Relaxed structures: Al0.25Ga0.75P/Al0.6875Ga0.3125As0.4375P0.5625 on GaAs0.5P0.5(001)

Each layer is strained to the substrate's lattice, and an alloy is one quasirandom cell.

Bulk Al0.25Ga0.75P, strained in its (001) plane (4 Al, 12 Ga and 16 P atoms), relaxed in r2SCAN+rVV10:
32
Lattice="7.839 0 0 0 7.839 0 0 0 10.705" pbc="T T T"
Ga 3.923 0 0.668
Al 7.838 0.001 0.668
Ga 3.922 3.92 0.668
Ga 7.837 3.92 0.668
P 1.961 0 2.008
P 1.96 3.92 2.009
P 5.879 3.92 2.009
P 5.879 7.838 2.008
Al 1.961 1.96 3.345
Ga 5.878 1.96 3.347
Al 1.961 5.88 3.345
Ga 5.878 5.879 3.348
P 3.92 1.961 4.684
P 7.838 1.96 4.683
P 3.921 5.878 4.683
P 7.837 5.879 4.682
Ga 3.923 3.921 6.023
Ga 7.836 3.921 6.023
Ga 3.922 7.837 6.022
Ga 7.836 7.837 6.023
P 1.96 -0.001 7.361
P 5.879 0 7.362
P 1.961 3.92 7.359
P 5.878 3.92 7.361
Al 1.959 1.961 8.697
Ga 5.879 1.961 8.696
Ga 1.96 5.878 8.697
Ga 5.879 5.878 8.696
P 3.921 1.96 10.033
P 7.837 1.96 10.034
P 3.921 5.879 10.034
P 7.837 5.879 10.035

A superlattice of the two layers (25 Al, 12 As, 23 Ga and 36 P atoms), relaxed in r2SCAN:
96
Lattice="7.839 0 0 0 7.839 0 0 0 32.6904" pbc="T T T"
Ga 0.008 3.924 0.697
Ga 3.912 3.955 0.67
Al 0.007 7.837 0.706
Ga 3.913 7.804 0.672
P 1.968 3.927 2.034
P 5.872 3.926 2.013
P 1.968 7.832 2.035
P 5.87 7.833 2.016
Al 1.967 1.961 3.356
Ga 5.866 1.962 3.35
Al 1.961 5.878 3.369
Ga 5.875 5.878 3.362
P 3.919 1.961 4.698
P 7.834 1.96 4.681
P 3.922 5.878 4.699
P 7.834 5.879 4.694
Ga 7.833 0.001 6.027
Ga 3.923 3.921 6.033
Ga 7.833 3.918 6.028
Ga 3.923 7.838 6.033
P 1.958 0.001 7.366
P 5.879 0.001 7.368
P 1.959 3.919 7.365
P 5.879 3.919 7.366
Al 1.958 1.962 8.701
Ga 5.878 1.961 8.698
Ga 1.959 5.877 8.699
Ga 5.879 5.877 8.697
P 3.923 1.961 10.032
P 7.834 1.961 10.034
P 3.923 5.879 10.035
P 7.835 5.879 10.035
Ga 3.928 0.001 11.369
Al 7.836 0.001 11.367
Ga 3.926 3.919 11.371
Ga 7.833 3.921 11.368
P 1.96 0.002 12.695
P 5.882 0 12.713
P 1.959 3.918 12.699
P 5.881 3.919 12.718
Al 1.956 1.959 14.031
Al 1.962 5.881 14.021
Ga 5.885 1.958 14.059
Ga 5.877 5.881 14.052
P 0.014 1.958 15.397
P 3.906 1.959 15.38
P 0.016 5.882 15.377
P 3.904 5.88 15.378
Al 3.879 0 16.717
Al 0.039 3.932 16.723
Al 3.883 3.92 16.711
Al 0.042 7.827 16.732
P 1.966 3.927 18.094
As 5.875 3.924 18.111
P 1.967 7.831 18.115
As 5.873 7.835 18.116
Al 1.962 1.971 19.439
Al 5.876 1.962 19.533
Al 2.001 5.867 19.467
Ga 5.839 5.877 19.558
As 0.026 1.971 20.917
As 3.891 1.966 20.916
As 0.026 5.87 20.908
P 3.893 5.869 20.896
Ga 3.908 3.971 22.314
Ga 0.048 7.835 22.33
Al 3.872 7.784 22.277
Ga 0.007 3.927 22.366
P 1.974 3.933 23.685
P 5.862 3.936 23.684
P 1.978 7.822 23.684
As 5.862 7.824 23.686
Al 2.006 1.96 24.999
Al 5.832 2.003 25.049
Ga 1.964 5.874 25.039
Al 5.88 5.837 25.093
As 0.02 1.969 26.413
P 3.898 1.967 26.411
P 0.024 5.87 26.409
P 3.9 5.871 26.41
Al 3.876 7.835 27.744
Al 3.866 3.924 27.757
Al 0.058 3.971 27.806
Al 0.048 7.787 27.789
P 1.98 3.936 29.18
As 5.865 3.936 29.155
P 1.978 7.822 29.162
As 5.866 7.822 29.154
Al 1.962 1.957 30.492
Al 2.015 5.882 30.545
Al 5.881 1.961 30.561
Ga 5.823 5.878 30.618
As 0.019 1.955 31.958
As 3.905 1.959 31.956
As 0.018 5.886 31.957
P 3.901 5.881 31.98
